Relaxed structures: Fm-3m Pd(111) on I41/amd YVO4(100)

14 cells of Pd(111) on 2 of YVO4(100), with [2-31] along [010]; the film is strained by −0.5% and −2.6% in the plane and +1.7% along its normal. The learned potential PET-MAD placed the film on the substrate, for up to three pairs of terminations. DFT then relaxed up to 6 Å on each side of the interface, with the rest of the substrate held and the rest of the film rigid, and the same atoms of each slab alone.

The interface (O96Pd84V24Y24), relaxed in r2SCAN+rVV10:
228
Lattice="0 7.1039 0 -12.5675 0 0 0 0 48" pbc="T T F"
O -6.686 0.001 7.238
O -0.403 0.001 7.238
O -7.448 3.547 7.237
O -1.164 3.547 7.237
O -8.986 1.297 8.372
O -2.703 1.297 8.372
O -11.431 2.249 8.371
O -5.147 2.249 8.371
V -6.292 3.55 8.423
V -0.008 3.55 8.423
O -11.432 4.851 8.366
O -5.148 4.851 8.366
O -8.983 5.801 8.369
O -2.7 5.801 8.369
V -7.842 7.101 8.426
V -1.558 7.101 8.426
Y -9.385 3.549 8.563
Y -3.102 3.549 8.563
Y -11.033 7.101 8.562
Y -4.75 7.101 8.562
O -7.35 3.552 9.801
O -1.067 3.552 9.801
O -6.783 7.098 9.803
O -0.499 7.098 9.803
O -9.89 3.553 10.739
O -3.606 3.553 10.739
O -10.529 7.1 10.74
O -4.245 7.1 10.74
Y -7.84 3.552 12.025
Y -1.556 3.552 12.025
Y -6.295 7.103 12.027
Y -0.011 7.103 12.027
V -9.428 0 12.051
V -3.144 0 12.051
O -8.339 1.308 12.054
O -2.055 1.308 12.054
O -12.079 2.243 12.054
O -5.795 2.243 12.054
V -10.992 3.552 12.05
V -4.708 3.552 12.05
O -12.083 4.859 12.055
O -5.799 4.859 12.055
O -8.339 5.795 12.059
O -2.055 5.795 12.059
O -10.52 0 13.356
O -4.236 0 13.356
O -9.902 3.552 13.356
O -3.618 3.552 13.356
O -6.76 0 14.281
O -0.477 0 14.281
O -7.378 3.552 14.281
O -1.094 3.552 14.281
Y -10.996 0 15.594
V -7.855 0 15.594
Y -4.713 0 15.594
V -1.571 0 15.594
O -8.949 1.313 15.594
O -2.665 1.313 15.594
O -11.473 2.239 15.594
O -5.189 2.239 15.594
Y -9.426 3.552 15.594
V -6.284 3.552 15.594
Y -3.142 3.552 15.594
V 0 3.552 15.594
O -11.473 4.865 15.594
O -5.189 4.865 15.594
O -8.949 5.79 15.594
O -2.665 5.79 15.594
O -6.76 0 16.908
O -0.477 0 16.908
O -7.378 3.552 16.908
O -1.094 3.552 16.908
O -10.52 0 17.833
O -4.236 0 17.833
O -9.902 3.552 17.833
O -3.618 3.552 17.833
V -9.426 0 19.146
Y -6.284 0 19.146
V -3.142 0 19.146
Y 0 0 19.146
O -8.331 1.313 19.146
O -2.048 1.313 19.146
O -12.091 2.239 19.146
O -5.807 2.239 19.146
V -10.996 3.552 19.146
Y -7.855 3.552 19.146
V -4.713 3.552 19.146
Y -1.571 3.552 19.146
O -12.091 4.865 19.146
O -5.807 4.865 19.146
O -8.331 5.79 19.146
O -2.048 5.79 19.146
O -10.52 0 20.46
O -4.236 0 20.46
O -9.902 3.552 20.46
O -3.618 3.552 20.46
O -6.76 0 21.385
O -0.477 0 21.385
O -7.378 3.552 21.385
O -1.094 3.552 21.385
Y -10.99 0.005 22.688
Y -4.707 0.002 22.698
V -1.563 0.007 22.699
O -8.937 1.311 22.695
O -2.651 1.317 22.69
O -11.475 2.247 22.693
O -5.193 2.241 22.688
V -12.564 3.559 22.694
Y -9.422 3.553 22.685
V -6.281 3.552 22.691
Y -3.135 3.558 22.691
O -11.478 4.87 22.676
O -5.191 4.863 22.693
O -8.935 5.793 22.685
O -2.655 5.801 22.705
V -7.847 7.103 22.699
O -0.465 0.02 24.011
O -7.372 3.546 24.007
O -1.075 3.573 24.019
O -6.758 7.094 24.019
O -4.227 0.051 24.927
O -3.603 3.533 24.913
O -9.914 3.598 24.899
O -10.489 7.08 24.903
Y -12.56 0.019 26.237
V -9.408 0.023 26.225
Y -6.269 0.012 26.247
V -3.124 0.016 26.235
O -8.283 1.319 26.209
O -12.106 2.263 26.229
V -10.979 3.558 26.233
Y -7.829 3.563 26.226
V -4.704 3.578 26.219
O -5.817 4.884 26.178
O -2.01 5.814 26.192
O -2.032 1.341 26.303
O -5.795 2.252 26.299
Y -1.556 3.58 26.25
O -12.07 4.885 26.333
O -8.318 5.801 26.338
O -9.785 3.476 27.448
O -10.582 0.105 27.457
O -3.561 3.643 27.483
O -4.264 7.07 27.509
Pd -0.641 0.035 29.365
Pd -7.815 1.05 29.38
Pd -12.325 2.576 29.396
Pd -6.925 3.587 29.356
Pd -4.216 4.099 29.445
Pd -1.518 4.596 29.402
Pd -8.692 5.622 29.448
Pd -6.052 6.119 29.414
Pd -3.326 6.643 29.415
Pd -10.524 0.537 29.467
Pd -5.161 1.578 29.453
Pd -2.407 2.055 29.456
Pd -9.626 3.1 29.459
Pd -11.448 5.115 29.461
Pd -9.03 0.025 31.717
Pd -6.358 0.527 31.711
Pd -3.662 1.047 31.723
Pd -0.954 1.546 31.705
Pd -10.825 2.053 31.686
Pd -8.139 2.567 31.68
Pd -5.452 3.067 31.705
Pd -2.743 3.575 31.73
Pd -0.071 4.08 31.716
Pd -9.941 4.606 31.727
Pd -7.239 5.093 31.705
Pd -4.55 5.597 31.687
Pd -1.878 6.127 31.664
Pd -11.745 6.621 31.726
Pd -4.86 0.004 33.961
Pd -2.164 0.518 33.962
Pd -12.034 1.03 33.961
Pd -9.345 1.537 33.959
Pd -6.653 2.038 33.967
Pd -3.96 2.547 33.983
Pd -1.266 3.053 33.983
Pd -11.142 3.562 33.964
Pd -8.447 4.068 33.963
Pd -5.751 4.573 33.957
Pd -3.063 5.091 33.963
Pd -0.378 5.594 33.963
Pd -10.244 6.101 33.984
Pd -7.55 6.604 33.978
Pd -10.532 0.504 36.233
Pd -7.839 1.012 36.233
Pd -5.146 1.519 36.233
Pd -2.453 2.027 36.233
Pd -12.328 2.534 36.233
Pd -9.635 3.042 36.233
Pd -6.942 3.549 36.233
Pd -4.249 4.056 36.233
Pd -1.556 4.564 36.233
Pd -11.43 5.071 36.233
Pd -8.737 5.579 36.233
Pd -6.044 6.086 36.233
Pd -3.351 6.593 36.233
Pd -0.658 7.101 36.233
Pd -9.04 0.001 38.497
Pd -6.347 0.508 38.497
Pd -3.654 1.016 38.497
Pd -0.961 1.523 38.497
Pd -10.836 2.03 38.497
Pd -8.143 2.538 38.497
Pd -5.45 3.045 38.497
Pd -2.757 3.553 38.497
Pd -0.063 4.06 38.497
Pd -9.938 4.567 38.497
Pd -7.245 5.075 38.497
Pd -4.552 5.582 38.497
Pd -1.859 6.09 38.497
Pd -11.733 6.597 38.497
Pd -4.854 0.009 40.79
Pd -2.161 0.517 40.79
Pd -12.035 1.024 40.79
Pd -9.342 1.532 40.79
Pd -6.649 2.039 40.79
Pd -3.956 2.547 40.79
Pd -1.263 3.054 40.79
Pd -11.138 3.561 40.79
Pd -8.445 4.069 40.79
Pd -5.752 4.576 40.79
Pd -3.059 5.084 40.79
Pd -0.366 5.591 40.79
Pd -10.24 6.098 40.79
Pd -7.547 6.606 40.79

The strained slab of Fm-3m Pd(111) alone (Pd84), relaxed in r2SCAN+rVV10:
84
Lattice="0 7.1039 0 -12.5675 0 0 0 0 25.6" pbc="T T F"
Pd -10.477 0.495 7.114
Pd -7.785 1.005 7.116
Pd -5.093 1.511 7.115
Pd -2.4 2.018 7.115
Pd -12.274 2.525 7.116
Pd -9.582 3.034 7.116
Pd -6.888 3.542 7.116
Pd -4.195 4.048 7.115
Pd -1.502 4.555 7.116
Pd -11.377 5.062 7.116
Pd -8.685 5.572 7.117
Pd -5.99 6.078 7.117
Pd -3.297 6.585 7.116
Pd -0.604 7.092 7.116
Pd -9.006 0.023 9.408
Pd -6.313 0.53 9.408
Pd -3.621 1.037 9.408
Pd -0.928 1.544 9.408
Pd -10.802 2.052 9.408
Pd -8.109 2.56 9.407
Pd -5.416 3.067 9.407
Pd -2.723 3.574 9.408
Pd -0.029 4.082 9.408
Pd -9.904 4.589 9.409
Pd -7.211 5.097 9.409
Pd -4.518 5.604 9.408
Pd -1.825 6.111 9.408
Pd -11.699 6.62 9.407
Pd -4.838 0.057 11.669
Pd -2.145 0.564 11.668
Pd -12.021 1.071 11.668
Pd -9.327 1.579 11.669
Pd -6.634 2.086 11.669
Pd -3.941 2.594 11.669
Pd -1.248 3.101 11.668
Pd -11.122 3.608 11.669
Pd -8.429 4.116 11.669
Pd -5.736 4.623 11.669
Pd -3.043 5.131 11.669
Pd -0.349 5.638 11.669
Pd -10.224 6.146 11.668
Pd -7.532 6.653 11.669
Pd -0.664 0.083 13.93
Pd -10.538 0.59 13.93
Pd -7.845 1.098 13.93
Pd -5.152 1.605 13.93
Pd -2.459 2.112 13.93
Pd -12.334 2.62 13.93
Pd -9.641 3.127 13.93
Pd -6.948 3.635 13.93
Pd -4.255 4.142 13.93
Pd -1.562 4.649 13.93
Pd -11.436 5.157 13.93
Pd -8.743 5.664 13.93
Pd -6.05 6.172 13.93
Pd -3.357 6.679 13.93
Pd -9.046 0.086 16.194
Pd -6.353 0.594 16.194
Pd -3.66 1.101 16.194
Pd -0.967 1.609 16.194
Pd -10.842 2.116 16.194
Pd -8.149 2.624 16.194
Pd -5.455 3.131 16.194
Pd -2.762 3.638 16.194
Pd -0.069 4.146 16.194
Pd -9.944 4.653 16.194
Pd -7.251 5.161 16.194
Pd -4.558 5.668 16.194
Pd -1.865 6.176 16.194
Pd -11.739 6.683 16.194
Pd -4.86 0.095 18.486
Pd -2.167 0.603 18.486
Pd -12.041 1.11 18.486
Pd -9.348 1.617 18.486
Pd -6.655 2.125 18.486
Pd -3.962 2.632 18.486
Pd -1.269 3.14 18.486
Pd -11.144 3.647 18.486
Pd -8.451 4.155 18.486
Pd -5.758 4.662 18.486
Pd -3.065 5.17 18.486
Pd -0.371 5.677 18.486
Pd -10.246 6.184 18.486
Pd -7.553 6.692 18.486
